Relaxed point defects in Ag2InBSe4 (I-4)

Each is one defect in a periodic cell, named by the atoms that it adds and removes. Nearby atoms may have rearranged, and its site needn't be the most stable one. Unless it was free, the lattice is the bulk crystal's, which may come from another functional.

One interstitial H atom (Ag12B6HIn6Se24, charge +1), loosely relaxed in r2SCAN:
49
Lattice="-8.8931 2.9644 -5.3455 -2.9644 8.8931 5.3455 2.9644 8.8931 -5.3455" pbc="T T T"
Se -4.182 10.666 -9.176
Ag -5.898 8.929 -8.032
Se -7.622 10.63 -6.866
Se -1.732 10.664 -6.893
Se -4.183 13.124 -6.884
Se -7.67 16.572 -6.887
Ag -8.877 8.907 -5.354
In -5.942 11.946 -5.368
In -5.949 5.957 -5.337
Ag -2.927 8.998 -5.281
Ag -8.849 14.863 -5.334
Se -1.247 13.597 -3.853
Se -4.701 4.239 -3.815
Se -7.142 7.705 -3.821
Se -1.211 7.693 -3.796
Se 1.246 10.128 -3.813
Se -4.744 10.196 -3.826
Se -7.172 13.625 -3.775
Se -4.719 16.091 -3.833
Ag -2.645 11.513 -3.015
B -5.921 3.004 -2.67
Ag -2.959 5.949 -2.675
Ag -8.89 5.959 -2.708
B -5.927 8.929 -2.653
Ag -8.957 11.856 -2.678
B -0.005 14.817 -2.664
B -5.995 14.944 -2.696
B 0.055 8.89 -2.642
H -3.956 13.023 -2.308
Se -1.239 16.08 -1.585
Se -1.225 4.212 -1.526
Se -4.695 7.709 -1.543
Se -7.181 10.142 -1.549
Se -10.635 13.622 -1.522
Se -7.153 16.123 -1.472
Se -1.134 10.067 -1.44
Se -4.859 13.795 -1.341
In -2.941 2.957 -0.01
Ag -5.931 5.978 -0.021
In -8.917 8.931 -0.016
In -2.967 8.887 0.012
Ag -5.989 11.771 0.06
In -2.809 14.924 0.108
Se -1.758 7.134 1.512
Se -4.156 10.658 1.51
Se -1.698 13.092 1.554
Ag -5.946 8.962 2.598
B -2.957 11.89 2.697
Ag -2.969 8.886 5.325

One interstitial H atom (Ag12B6HIn6Se24, charge -1), loosely relaxed in r2SCAN:
49
Lattice="-8.8931 2.9644 -5.3455 -2.9644 8.8931 5.3455 2.9644 8.8931 -5.3455" pbc="T T T"
Ag -5.882 9.003 -8.104
B -2.983 11.846 -7.998
Ag -5.954 14.82 -7.963
Se -7.749 10.532 -6.952
Se -1.78 10.565 -6.904
Se -4.278 12.974 -6.851
Se -7.739 16.507 -6.811
In -5.875 5.898 -5.355
In 0 11.76 -5.4
Ag -2.956 14.651 -5.385
Ag -3.161 8.978 -5.268
In -6.134 11.795 -5.337
In -5.964 17.762 -5.34
Se -1.221 7.649 -3.935
Se -1.188 13.51 -3.858
Se -4.635 16.059 -3.914
Se -7.146 19.567 -3.907
Se -4.689 4.195 -3.762
Se -7.155 7.609 -3.828
Se 1.228 10.084 -3.82
Se -7.163 13.485 -3.84
Se -4.791 10.172 -3.736
Ag -9.004 11.916 -2.992
Ag -2.951 6.033 -2.725
B -0.043 8.835 -2.724
Ag -3.017 11.947 -2.716
B -5.976 8.881 -2.643
B -0.019 14.77 -2.649
B -5.24 15.56 -1.985
Se -1.261 4.141 -1.582
Se -1.319 10.046 -1.64
Se -7.269 10.087 -1.579
Se -1.324 15.969 -1.607
Se -7.217 16.105 -1.56
Se -4.773 7.631 -1.505
Se -10.645 13.56 -1.486
Se -4.725 13.632 -1.454
H -4.573 16.289 -1.323
Ag -0.124 17.697 -0.094
Ag -0.014 5.828 -0.013
In -2.966 8.817 -0.032
Ag -0.013 11.594 -0.011
Ag -6.043 11.765 -0.01
In -2.906 14.667 0.061
Se -4.098 10.667 1.425
Se -1.762 7.077 1.505
Se -1.615 13.026 1.584
Ag -5.929 9.01 2.299
B -2.901 11.848 2.699

One interstitial H atom (Ag12B6HIn6Se24, atomic moments summing to 0.7 μB), loosely relaxed in r2SCAN:
49
Lattice="-8.8931 2.9644 -5.3455 -2.9644 8.8931 5.3455 2.9644 8.8931 -5.3455" pbc="T T T"
Se -4.179 10.667 -9.177
Ag -5.897 8.939 -7.995
Se -7.632 10.648 -6.866
Se -1.73 10.665 -6.9
Se -4.18 13.122 -6.897
Se -7.668 16.595 -6.912
Ag -8.852 8.882 -5.38
In -5.938 11.945 -5.357
Ag -8.871 14.914 -5.354
In -5.935 5.952 -5.341
Ag -2.919 9.014 -5.276
Se -1.225 13.613 -3.877
Se -4.68 4.235 -3.818
Se -7.141 7.689 -3.817
Se -1.239 7.707 -3.777
Se 1.232 10.122 -3.803
Se -4.741 10.187 -3.813
Se -7.215 13.636 -3.806
Se -4.743 16.078 -3.833
Ag -2.661 11.551 -2.978
B -5.916 3.007 -2.687
Ag -8.901 5.95 -2.685
Ag -2.951 5.956 -2.655
B -5.931 8.92 -2.656
Ag -8.956 11.873 -2.655
B -6.032 14.921 -2.718
B 0.019 8.898 -2.638
H -3.979 13.037 -2.328
Se -1.224 16.099 -1.659
Se -1.212 4.19 -1.531
Se -4.703 7.708 -1.526
Se -7.184 10.137 -1.549
Se -10.644 13.582 -1.459
Se -7.147 16.122 -1.467
Se -1.144 10.096 -1.424
Se -4.881 13.789 -1.369
In -2.931 2.954 -0.015
Ag -5.95 5.975 -0.014
In -8.918 8.928 -0.018
In -2.959 8.893 0.013
Ag -5.97 11.775 0.043
Ag -0.049 17.732 -0.007
In -2.769 14.907 0.117
Se -1.703 7.14 1.467
Se -4.148 10.655 1.515
Se -1.658 13.057 1.627
B -2.944 5.956 2.628
Ag -5.953 8.956 2.612
B -2.93 11.854 2.716

One interstitial S atom (Ag12B6In6SSe24, charge -2), loosely relaxed in r2SCAN:
49
Lattice="-8.8931 2.9644 -5.3455 -2.9644 8.8931 5.3455 2.9644 8.8931 -5.3455" pbc="T T T"
Se -4.293 10.818 -8.959
Ag -5.911 8.93 -7.953
Ag -6.621 14.934 -8.042
B -3.295 12.204 -7.754
Se -7.721 10.7 -6.931
Se -4.665 13.509 -6.949
Se -7.439 16.898 -6.625
Ag -2.101 8.791 -6.213
Se -2.579 11.48 -5.945
Ag -8.637 14.781 -5.638
Ag -8.839 8.805 -5.414
In -6.013 11.91 -5.289
Ag -2.716 14.558 -5.203
In -5.857 6.133 -5.137
Se -5.136 15.602 -4.226
Se 1.169 10.066 -4.127
Se -1.265 7.658 -3.966
Se -4.762 10.062 -3.863
Se -0.77 13.493 -3.842
Se -7.416 13.427 -3.671
Se -4.808 4.274 -3.617
Se -7.239 7.72 -3.633
Ag -3.004 12.207 -3.085
Ag -2.976 16.374 -3.075
B -0.012 8.912 -2.843
Ag -3.045 6.121 -2.649
B -5.973 9.012 -2.582
B -6.109 14.701 -2.647
Ag -9.085 11.755 -2.422
Se -1.222 10.201 -1.777
Se -1.203 4.197 -1.701
Se -4.772 13.536 -1.523
Se -10.474 13.845 -1.459
Se -1.062 16.038 -1.505
Se -7.08 16.096 -1.46
Se -4.758 7.77 -1.372
Se -7.122 10.256 -1.379
In -2.959 2.411 -0.839
In -2.761 8.932 -0.085
Ag -11.636 11.946 -0.142
In -2.919 14.798 -0.093
Ag -5.834 11.878 0.285
In -8.456 9.264 0.648
Se -1.511 13.18 1.404
Se -1.621 7.18 1.502
Se -3.837 10.683 1.48
S -6.698 9.789 2.557
B -2.745 12.007 2.559
B -2.799 5.91 2.741

One interstitial S atom (Ag12B6In6SSe24), loosely relaxed in r2SCAN:
49
Lattice="-8.8931 2.9644 -5.3455 -2.9644 8.8931 5.3455 2.9644 8.8931 -5.3455" pbc="T T T"
Se -4.213 10.656 -9.03
Ag -6.096 8.948 -7.97
B -2.986 11.911 -7.918
Ag -6.127 14.669 -7.824
Se -4.373 7.351 -6.779
Se -7.655 10.669 -6.795
Se -1.723 10.685 -6.812
Se -7.657 16.688 -6.834
Se -4.176 13.119 -6.726
Ag -8.822 8.79 -5.378
In -6.031 5.995 -5.26
Ag -2.789 8.904 -5.23
In -5.991 12.005 -5.241
In -5.962 17.848 -5.232
Se -5.09 9.822 -4.144
Se -1.087 7.521 -3.88
Se -1.046 13.725 -3.898
Se -4.762 4.217 -3.787
Se 1.262 10.043 -3.845
Se -7.259 13.694 -3.746
Se -4.806 16.096 -3.701
Se -7.381 7.498 -3.63
Ag -3.128 10.83 -2.961
Ag -2.998 5.996 -2.771
B -6.095 8.809 -2.651
B 0.046 8.799 -2.696
Ag -8.908 11.891 -2.665
B -6.139 14.968 -2.506
Se -3.329 13.311 -2.37
Se -1.248 4.211 -1.588
Se -4.738 7.686 -1.551
Se -1.157 10.037 -1.576
Se -1.111 16.22 -1.595
Se -7.205 10.11 -1.497
Se -10.63 13.651 -1.531
S -5.239 13.986 -1.175
In -2.725 14.732 -0.161
Ag 0.023 11.861 -0.13
In -2.875 2.958 0.031
In -2.97 8.911 -0.029
Ag -5.975 11.846 -0.015
Ag -11.691 11.878 0.016
Ag -5.95 6.055 0.074
Se -1.63 7.234 1.454
Se -4.178 10.669 1.472
Se -1.679 13.054 1.512
B -2.859 6.075 2.643
Ag -5.959 8.951 2.623
B -2.958 11.892 2.658

One interstitial S atom (Ag12B6In6SSe24, charge -1, atomic moments summing to 0.7 μB), loosely relaxed in r2SCAN:
49
Lattice="-8.8931 2.9644 -5.3455 -2.9644 8.8931 5.3455 2.9644 8.8931 -5.3455" pbc="T T T"
Se -4.176 10.839 -9.215
Ag -5.803 9.201 -8.036
B -3.128 12.112 -7.877
Se -4.422 13.437 -6.958
Se -7.616 10.77 -6.882
Se -7.623 16.63 -6.81
Se -2.447 11.066 -6.245
Ag -8.783 8.893 -5.443
In -5.946 5.898 -5.282
In -5.837 11.926 -5.347
Ag -2.878 14.681 -5.159
In -5.91 17.822 -5.216
Ag -3.301 8.367 -4.821
Se -0.944 7.657 -4.047
Se 1.373 10.171 -3.991
Se -0.864 13.472 -4.041
Se -7.102 7.747 -3.814
Se -7.189 13.553 -3.814
Se -4.683 4.242 -3.687
Se -4.689 10.201 -3.68
Se -4.726 15.986 -3.728
Ag -9.074 6.16 -2.852
Ag -2.955 12.346 -2.863
Ag -2.909 6.185 -2.833
B 0.148 9.001 -2.818
B -5.925 8.958 -2.567
Ag -8.964 11.958 -2.623
B -5.962 14.757 -2.642
Se -1.248 15.967 -1.889
Se -1.083 4.379 -1.782
Se -1.23 10.131 -1.808
Se -10.673 13.716 -1.551
Se -7.241 16.025 -1.555
Ag -4.502 17.599 -1.61
Se -7.194 10.165 -1.468
Se -4.719 7.696 -1.435
Se -4.873 13.513 -1.403
In -2.778 2.732 -0.553
Ag -0.103 17.597 -0.257
Ag 0.006 11.71 -0.162
In -2.788 14.674 -0.238
In -2.806 8.897 -0.062
Ag -6.275 10.993 0.789
Se -3.597 11.178 0.898
Se -1.58 7.185 1.48
Se -1.336 13.317 1.492
B -2.69 12.111 2.507
B -2.839 5.894 2.577
S -5.556 10.005 2.922

One interstitial N atom (Ag12B6In6NSe24, charge -3), loosely relaxed in r2SCAN:
49
Lattice="-8.8931 2.9644 -5.3455 -2.9644 8.8931 5.3455 2.9644 8.8931 -5.3455" pbc="T T T"
Se -4.333 10.599 -9.07
B -2.999 11.802 -7.984
Ag -5.39 8.608 -7.732
Se -7.701 10.686 -7.067
Se -1.709 10.564 -6.985
Se -7.712 16.494 -6.906
Se -4.184 13.022 -6.744
Ag -3.249 9.043 -5.589
Ag 2.849 8.961 -5.378
In -6.096 11.86 -5.384
In -6.108 5.631 -5.312
Se -1.115 8.143 -4.137
Se -7.176 7.712 -3.989
Se -4.816 10.12 -3.869
Se -1.284 13.603 -3.891
Se -4.991 16.018 -3.928
N -1.453 4.891 -3.764
Se 1.273 10.38 -3.794
Se -7.297 13.479 -3.755
Se -4.76 4.135 -3.69
B -0.53 4.386 -2.915
Ag -2.865 6.292 -2.945
Ag -2.868 11.665 -2.809
Ag -8.684 5.963 -2.693
B -5.921 8.756 -2.739
B 0.026 9.098 -2.743
B -5.941 14.63 -2.696
B -0.045 14.782 -2.673
Ag -8.619 11.495 -2.14
Se -4.539 13.468 -1.792
Se -4.632 7.52 -1.693
Se -10.388 13.208 -1.648
Se -1.275 15.924 -1.467
Se -1.243 10.141 -1.447
Se -6.892 9.889 -1.282
Se -6.964 15.637 -1.186
Se -0.682 3.75 -1.029
In -3.018 3.06 -0.158
Ag -0.255 6.176 -0.228
In -9.068 9.012 -0.086
Ag -5.989 6.101 0.043
In -3.061 8.827 -0.002
Ag -0.108 11.914 0.137
In -3.14 14.776 0.14
Ag -5.654 12.133 0.211
Se -4.335 10.325 1.532
Se -1.773 7.157 1.59
Se -1.507 13.398 1.766
Ag -5.832 8.353 2.197

One interstitial N atom (Ag12B6In6NSe24, charge -1), loosely relaxed in r2SCAN:
49
Lattice="-8.8931 2.9644 -5.3455 -2.9644 8.8931 5.3455 2.9644 8.8931 -5.3455" pbc="T T T"
Se -4.257 10.655 -9.044
Ag -5.985 8.765 -8
B -3.015 11.902 -7.931
Ag -6.114 14.626 -7.755
Se -7.569 10.629 -6.873
Se -1.674 10.68 -6.924
Se -7.615 16.708 -6.819
Se -4.124 13.138 -6.68
Se -4.298 7.203 -6.619
Ag -8.848 8.918 -5.363
Ag -8.824 14.898 -5.362
Ag -2.732 9.011 -5.274
In 0.01 11.857 -5.307
In -6.156 6.024 -5.222
In -5.975 12.004 -5.233
Se -5.016 9.835 -4.157
Se -4.849 4.2 -3.872
Se -1.158 7.531 -3.872
Se 1.236 10.054 -3.853
Se -1.11 13.695 -3.867
Se -7.219 13.649 -3.657
Se -4.801 16.212 -3.749
Se -7.427 7.589 -3.588
Ag -2.959 5.777 -2.848
Ag -3.099 10.849 -2.792
B 0.063 8.774 -2.7
B -6.05 8.855 -2.66
Ag -8.836 11.774 -2.674
Se -3.654 13.319 -2.473
B -6.144 14.624 -2.122
Se -4.664 7.663 -1.661
Se -10.634 13.638 -1.595
Se -1.222 4.194 -1.518
Se -1.089 10.005 -1.487
Se -1.184 16.12 -1.519
Se -7.025 10.21 -1.435
N -5.167 13.996 -1.337
In -3.077 14.669 -0.293
Ag -5.762 12.272 -0.068
In -3.016 8.913 -0.03
Ag -11.74 11.881 -0.026
Ag -5.931 6.246 0.109
In -8.821 9.039 0.085
Se -4.238 10.732 1.42
Se -1.799 13.112 1.443
Se -1.707 7.252 1.505
Ag -5.804 8.821 2.389
B -2.976 11.892 2.64
B -2.916 6.028 2.679

One interstitial N atom (Ag12B6In6NSe24, charge +1), loosely relaxed in r2SCAN:
49
Lattice="-8.8931 2.9644 -5.3455 -2.9644 8.8931 5.3455 2.9644 8.8931 -5.3455" pbc="T T T"
Se -4.189 10.692 -9.202
Ag -5.943 9.1 -7.99
Se -1.783 10.646 -6.871
Se -4.226 13.119 -6.922
Se -7.704 10.639 -6.792
Se -7.791 16.522 -6.828
In -5.906 5.921 -5.351
In 0.021 11.8 -5.37
Ag -2.915 8.82 -5.329
In -5.907 11.89 -5.346
Ag -8.841 14.627 -5.259
Ag -3.02 14.792 -5.336
Se -4.746 16.194 -3.986
Se -4.698 10.088 -3.866
Se -1.242 13.565 -3.884
Se -4.654 4.228 -3.796
Se -7.132 7.641 -3.821
Se -1.155 7.595 -3.85
Se 1.242 10.094 -3.805
Se -7.041 13.564 -3.72
Ag -2.806 11.667 -2.917
B -5.931 3.009 -2.671
Ag -8.97 5.996 -2.692
Ag -2.96 6.02 -2.679
B -5.925 8.893 -2.68
B 0.024 8.862 -2.666
Ag -8.981 11.964 -2.705
B -0.059 14.787 -2.653
B -5.911 15.028 -2.688
N -4.899 14.69 -1.716
Se -1.24 4.161 -1.555
Se -7.208 10.145 -1.637
Se -1.377 15.994 -1.624
Se -7.257 16.171 -1.575
Se -4.741 7.675 -1.507
Se -1.219 10.051 -1.525
Se -10.675 13.534 -1.384
Se -4.401 13.069 -1.213
In -8.996 8.977 -0.128
Ag -0.034 5.837 0.021
In -2.927 8.788 -0.013
Ag -0.152 17.614 -0.028
In -2.749 14.698 0.163
Ag -6.095 11.481 0.26
Se -4.036 10.605 1.519
Se -1.746 7.091 1.563
Se -1.529 13.017 1.726
Ag -6.014 9.052 2.457
B -2.882 11.847 2.773

One interstitial N atom (Ag12B6In6NSe24, charge -2, atomic moments summing to 0.7 μB), loosely relaxed in r2SCAN:
49
Lattice="-8.8931 2.9644 -5.3455 -2.9644 8.8931 5.3455 2.9644 8.8931 -5.3455" pbc="T T T"
Se -4.22 10.633 -9.029
B -2.986 11.882 -7.908
Ag -6.043 8.874 -7.755
Ag -6.056 14.571 -7.75
Se -1.641 10.647 -6.94
Se -7.529 16.74 -6.877
Se -7.466 10.881 -6.721
Se -4.032 13.185 -6.685
Se -4.343 7.118 -6.581
Ag -8.69 8.975 -5.471
In -0.006 11.875 -5.314
Ag -8.854 20.683 -5.305
In -6.221 6.002 -5.181
Ag -2.643 8.98 -5.217
In -5.651 12.221 -4.88
Se -5.08 9.724 -4.346
Se -4.755 16.266 -3.851
Se -4.834 4.234 -3.818
Se -1.049 7.585 -3.764
Se 1.237 10.115 -3.832
Se -1.135 13.644 -3.822
Se -7.492 13.734 -3.823
Se -7.47 7.597 -3.56
Ag -2.838 5.778 -2.88
Ag -3.151 10.655 -2.856
B -6.032 8.866 -2.721
Ag -8.864 11.715 -2.746
Se -4.074 13.087 -2.676
B 0.098 8.869 -2.601
B -6.546 14.39 -2.174
Se -4.62 7.699 -1.726
N -5.47 13.765 -1.568
Se -1.172 4.174 -1.461
Se -1.113 10.129 -1.461
Se -6.934 10.296 -1.515
Se -10.646 13.55 -1.524
Se -1.173 16.023 -1.527
In -3.205 14.563 -0.334
Ag -0.127 12.2 -0.133
In -3 8.94 -0.045
In -8.731 9.114 0.019
Ag -5.691 12.38 0.13
Ag -5.774 6.319 0.154
Se -1.703 7.198 1.41
Se -4.184 10.748 1.451
Se -1.761 13.172 1.605
Ag -5.646 8.688 2.276
B -2.887 6.009 2.638
B -2.91 11.878 2.703

One interstitial N atom (Ag12B6In6NSe24, atomic moments summing to 0.7 μB), loosely relaxed in r2SCAN:
49
Lattice="-8.8931 2.9644 -5.3455 -2.9644 8.8931 5.3455 2.9644 8.8931 -5.3455" pbc="T T T"
Ag -5.936 9.155 -7.991
Se -1.795 10.648 -6.868
Se -4.245 13.105 -6.921
Se -7.703 10.646 -6.771
Se -7.8 16.524 -6.826
In -5.878 5.931 -5.366
In 0.012 11.801 -5.373
Ag -3.02 14.798 -5.36
Ag -2.896 8.785 -5.342
In -5.898 11.884 -5.314
Ag -8.845 14.621 -5.237
Se -4.742 16.202 -4.001
Se -1.129 7.589 -3.854
Se -4.684 10.067 -3.885
Se -1.235 13.568 -3.907
Se -7.131 19.594 -3.895
Se -4.658 4.227 -3.793
Se -7.129 7.622 -3.825
Se 1.238 10.095 -3.806
Se -7.014 13.58 -3.703
Ag -2.829 11.71 -2.85
B -5.936 3.016 -2.677
Ag -8.981 6.01 -2.682
Ag -2.955 6.02 -2.698
B -5.921 8.898 -2.701
B 0.025 8.858 -2.655
Ag -8.989 12.003 -2.728
B -0.06 14.787 -2.668
B -5.87 15.051 -2.64
Se -7.218 10.146 -1.673
N -4.868 14.705 -1.68
Se -1.242 4.149 -1.561
Se -1.388 15.972 -1.627
Se -7.286 16.192 -1.597
Se -4.733 7.684 -1.516
Se -1.219 10.061 -1.531
Se -10.675 13.542 -1.37
Se -4.414 13.041 -1.139
In -8.976 8.974 -0.15
Ag -0.033 5.821 0.022
In -2.931 8.806 -0.009
Ag -0.171 17.604 -0.047
In -2.774 14.645 0.138
Ag -6.13 11.448 0.264
Se -4.043 10.572 1.547
Se -1.739 7.1 1.559
Se -1.532 13.015 1.734
Ag -6.037 9.04 2.46
B -2.875 11.836 2.764

One interstitial Cu atom (Ag12B6CuIn6Se24, charge +1), loosely relaxed in r2SCAN:
49
Lattice="-8.8931 2.9644 -5.3455 -2.9644 8.8931 5.3455 2.9644 8.8931 -5.3455" pbc="T T T"
Se -4.249 10.728 -9.153
Ag -5.924 8.944 -8.03
Se -7.659 10.678 -6.902
Se -1.839 10.717 -6.859
Se -7.619 16.549 -6.862
Se -4.232 13.156 -6.813
Ag -8.883 3.131 -5.351
Ag -8.846 8.913 -5.402
In -5.958 6.025 -5.347
Ag -3.004 8.856 -5.332
In -5.986 11.895 -5.322
Ag -8.885 14.826 -5.349
Se -4.943 15.933 -4.046
Se -1.202 7.717 -3.86
Se -4.761 4.292 -3.784
Se -7.175 7.719 -3.798
Se -4.716 10.157 -3.835
Se 1.214 10.179 -3.821
Se -7.264 13.532 -3.759
Se -1.22 13.583 -3.773
Ag -2.849 16.778 -3.009
Ag -8.89 5.942 -2.681
Ag -2.929 6.005 -2.737
B -5.931 8.943 -2.667
B 0.007 8.94 -2.675
Ag -2.986 11.849 -2.667
B -6.022 14.797 -2.676
B -6.011 3.08 -2.648
Ag -8.953 11.788 -2.634
B 0.053 14.779 -2.64
Se -1.234 4.235 -1.566
Se -4.71 7.683 -1.557
Se -4.724 13.635 -1.563
Se -10.608 13.671 -1.555
Se -1.234 10.126 -1.524
Se -7.122 10.158 -1.473
Se -7.18 16.077 -1.549
Se -1.078 16.005 -1.415
In -2.943 3.006 0.005
Ag -5.821 5.958 0.034
In -2.908 8.788 -0.049
In -8.958 9.039 -0.011
In -2.99 14.839 -0.014
Ag -5.988 11.973 0.065
Se -4.034 10.732 1.38
Se -1.71 7.109 1.529
Se -1.699 13.166 1.517
Cu -6.038 10.481 2.39
B -2.906 11.957 2.674

One interstitial Cu atom (Ag12B6CuIn6Se24, charge -1), loosely relaxed in r2SCAN:
49
Lattice="-8.8931 2.9644 -5.3455 -2.9644 8.8931 5.3455 2.9644 8.8931 -5.3455" pbc="T T T"
Se -4.323 10.576 -9.183
Ag -5.892 8.664 -8.175
B -3.035 11.701 -8.005
Se -1.733 10.471 -6.985
Se -7.657 10.597 -7.024
Se -7.499 16.525 -6.99
Se -4.13 12.944 -6.765
Ag -3.156 8.966 -5.371
In -6.049 11.824 -5.39
In -5.894 5.901 -5.306
In -0.06 11.656 -5.298
In -5.962 17.779 -5.317
Se -0.73 8.218 -4.398
Se -1.088 13.647 -3.988
Se -7.195 13.667 -3.951
Se -7.099 7.789 -3.933
Se -4.805 4.021 -3.822
Se -4.719 10.243 -3.777
Se -4.678 16.098 -3.796
Se 1.508 10.353 -3.648
Ag -2.949 7.067 -3.299
Cu -2.721 4.527 -2.978
B 0.174 9.05 -2.757
Ag -2.698 11.904 -2.788
B -5.92 8.975 -2.673
Ag -8.756 11.867 -2.7
B -5.88 14.75 -2.746
Ag -8.485 6.006 -2.589
Ag -2.615 17.539 -2.414
Se -4.57 13.55 -1.756
Se -4.705 7.717 -1.568
Se -7.134 10.133 -1.461
Se -1.139 10.144 -1.544
Se -10.538 13.444 -1.465
Se -7.112 15.939 -1.52
Se -1.136 3.914 -1.359
Se -1.218 15.63 -1.36
Ag -0.294 17.703 -0.153
Ag -0.103 5.992 -0.147
Ag -0.055 12.087 -0.062
Ag -5.958 5.969 -0.01
In -2.889 8.895 -0.04
Ag -5.736 11.89 -0.036
In -4.032 14.42 0.732
Se -1.671 7.209 1.529
Se -1.853 13.037 1.549
Se -4.152 10.513 1.588
B -2.871 5.944 2.685
B -2.844 11.701 2.746

One interstitial Cu atom (Ag12B6CuIn6Se24, charge -2, atomic moments summing to 0.7 μB), loosely relaxed in r2SCAN:
49
Lattice="-8.8931 2.9644 -5.3455 -2.9644 8.8931 5.3455 2.9644 8.8931 -5.3455" pbc="T T T"
B -2.994 11.542 -7.975
Se -7.662 10.559 -7.043
Se -7.473 16.548 -7.039
Se -1.746 10.35 -6.86
Se -4.096 12.836 -6.785
Ag -3.359 8.799 -5.479
In -6.03 11.758 -5.43
In -0.054 11.691 -5.304
In -5.398 6.192 -4.988
Se -0.863 8.163 -4.274
Se -7.143 13.626 -4.052
Se -4.582 16.059 -3.983
Se -1.099 13.629 -3.928
Se -7.281 19.415 -3.86
Se -4.796 3.81 -3.812
Se -7.203 7.847 -3.801
Se -4.734 10.21 -3.783
Se 1.469 10.291 -3.691
Ag -3.18 6.966 -3.369
Ag -8.963 17.561 -3.105
Cu -2.779 4.41 -2.909
B -5.837 14.786 -2.905
B 0.143 9.019 -2.729
Ag -2.746 11.845 -2.749
Ag -8.457 5.862 -2.641
B -6.003 9.034 -2.625
Ag -8.836 12.037 -2.602
Ag -2.723 17.491 -2.402
Se -7.159 15.97 -1.895
Se -4.552 13.623 -1.803
Se -4.753 7.806 -1.486
Se -1.11 10.165 -1.487
Se -7.142 10.274 -1.444
Se -1.125 3.983 -1.316
Se -10.412 13.687 -1.303
Se -1.201 15.678 -1.32
Ag -5.853 5.85 -0.124
Ag -0.092 6.065 -0.055
In -8.881 8.907 -0.029
In -2.91 8.962 -0.002
Ag -5.604 11.887 -0.033
Ag 0.019 12.167 -0.036
In -4.14 14.397 0.751
Se -1.933 13.008 1.469
Se -1.696 7.28 1.569
Se -4.144 10.504 1.711
B -2.871 5.985 2.712
B -2.809 11.726 2.825
Ag -3.12 8.897 5.076

One interstitial Cu atom (Ag12B6CuIn6Se24, atomic moments summing to 0.7 μB), loosely relaxed in r2SCAN:
49
Lattice="-8.8931 2.9644 -5.3455 -2.9644 8.8931 5.3455 2.9644 8.8931 -5.3455" pbc="T T T"
Ag -5.879 8.727 -8.175
B -3.001 11.736 -8.024
Se -1.699 10.513 -7.001
Se -7.632 10.61 -7.003
Se -7.5 16.51 -6.99
Se -4.131 12.981 -6.815
In -5.937 5.954 -5.353
Ag -3.122 8.989 -5.386
In -6.003 11.851 -5.387
Ag -3.017 14.86 -5.356
In -0.082 11.75 -5.317
In -5.949 17.768 -5.321
Se -0.757 8.097 -4.334
Se -4.8 4.071 -3.895
Se -7.114 7.794 -3.923
Se -7.184 13.655 -3.927
Se -1.142 13.658 -3.945
Se -7.246 19.507 -3.868
Se -4.703 10.235 -3.781
Se -4.672 16.098 -3.778
Se 1.421 10.318 -3.719
Ag -2.918 7.069 -3.275
Cu -2.741 4.468 -2.962
Ag -2.725 11.874 -2.782
B -5.91 8.968 -2.674
B 0.154 9.025 -2.716
Ag -8.757 11.854 -2.699
B -5.893 14.772 -2.731
Ag -8.553 5.982 -2.641
Ag -2.619 17.501 -2.432
Se -4.6 13.544 -1.72
Se -4.708 7.695 -1.568
Se -7.121 10.122 -1.464
Se -1.154 10.123 -1.53
Se -10.553 13.449 -1.468
Se -7.113 15.972 -1.524
Se -1.113 3.979 -1.383
Se -1.227 15.618 -1.329
Ag -0.289 17.694 -0.163
Ag -0.084 6.044 -0.102
Ag -0.017 12.046 -0.068
In -2.902 8.877 -0.017
Ag -5.738 11.872 -0.023
In -3.913 14.363 0.697
Se -1.696 7.206 1.558
Se -4.167 10.511 1.597
Se -1.813 13.006 1.552
B -2.885 5.932 2.707
B -2.85 11.694 2.74

One interstitial Cu atom (Ag12B6CuIn6Se24, charge -3), relaxed in r2SCAN:
49
Lattice="-8.8931 2.9644 -5.3455 -2.9644 8.8931 5.3455 2.9644 8.8931 -5.3455" pbc="T T T"
Se -4.216 10.717 -9.134
Ag -6.164 14.774 -7.931
Ag -6.224 9.195 -7.78
Se -4.306 13.145 -6.962
Se -4.515 7.467 -6.878
Se -7.653 16.697 -6.889
Se -1.967 10.771 -6.695
Se -7.509 11.067 -6.687
Ag -8.539 8.961 -5.646
In -5.943 5.951 -5.303
Ag -3.238 14.989 -5.336
Ag -3.023 8.441 -4.756
In -4.608 12.713 -4.241
Se -5.115 9.84 -4.11
Se -0.971 13.855 -4.081
Se -0.771 7.481 -4.015
Se -7.114 13.789 -3.955
Se -4.613 4.181 -3.902
Se 1.263 10.13 -3.937
Se -7.346 7.508 -3.745
Se -4.825 16.275 -3.626
Ag -2.811 6.065 -2.97
Ag -8.759 12.083 -2.84
B -5.94 3.136 -2.672
B -6.045 8.757 -2.687
B 0.119 8.806 -2.737
B -6.265 15.082 -2.614
Ag -3.574 10.98 -2.36
In -2.602 13.526 -1.822
Se -1.13 10.091 -1.728
Se -1.261 15.935 -1.698
Se -7.163 10.116 -1.552
Se -1.192 4.217 -1.509
Se -4.736 7.596 -1.536
Se -10.621 13.53 -1.435
Ag -3.763 17.197 -1.277
Se -5.146 14.244 -1.123
Ag -5.662 11.825 -0.24
In -2.954 2.938 -0.084
In -2.916 8.953 -0.129
Ag -0.087 17.596 -0.097
In -8.922 9.033 0.033
Ag -0.197 11.946 -0.033
Cu -2.998 11.875 0.059
Se -1.5 7.311 1.38
Se -1.826 13.196 1.639
Se -4.173 10.543 1.682
B -2.764 6.152 2.512
B -2.868 11.866 2.77
